Relaxed surfaces of CaLa5S8 (I-4)

Miller indices refer to the conventional cell with roughly a = 8.7 Å, c = 8.7 Å. A slab's termination, or an adsorbate's site, needn't be the most stable one. Unless it was free, the lattice is the bulk crystal's, which may come from another functional.

A (100) slab (3 Ca, 15 La and 24 S atoms), relaxed in r2SCAN+rVV10 with the first 17 atoms held:
42
Lattice="8.6847 0 0 0 8.7162 0 0 0 28.2515" pbc="T T F"
S 8.072 0.412 11.716
S 5.008 1.697 11.747
La 2.181 1.129 12.162
S 2.814 7.019 12.609
S 1.559 3.946 12.662
Ca 4.342 4.358 13.275
La 0 6.537 13.275
S 7.126 3.946 13.887
S 5.87 7.019 13.94
La 6.504 1.129 14.387
S 0.612 0.412 14.833
S 3.677 1.697 14.803
La 3.23 7.587 15.436
La 1.112 3.229 15.455
S 3.73 4.77 16.058
S 0.666 6.055 16.089
La 6.523 5.487 16.505
La 6.375 5.45 8.087
S 7.04 2.754 8.299
S 6.057 8.219 8.317
Ca 8.666 0.375 8.98
La 4.368 1.893 8.958
S 2.704 8.236 9.486
S 1.593 2.682 9.61
La 2.183 5.482 10.122
S 8.052 6.036 10.352
S 4.942 4.762 10.462
La 7.569 3.283 11.085
La 5.501 7.567 11.098
S 7.072 2.673 16.962
S 6.005 8.296 17.027
Ca 0.179 0.086 17.725
La 4.223 2.13 17.787
S 2.868 8.182 18.208
S 1.481 2.783 18.261
La 2.184 5.501 18.558
S 4.936 4.911 19.186
S 8.134 5.862 19.238
La 7.367 3.078 19.777
La 5.891 7.736 19.804
S 8.19 0.5 20.287
S 4.993 1.601 20.34
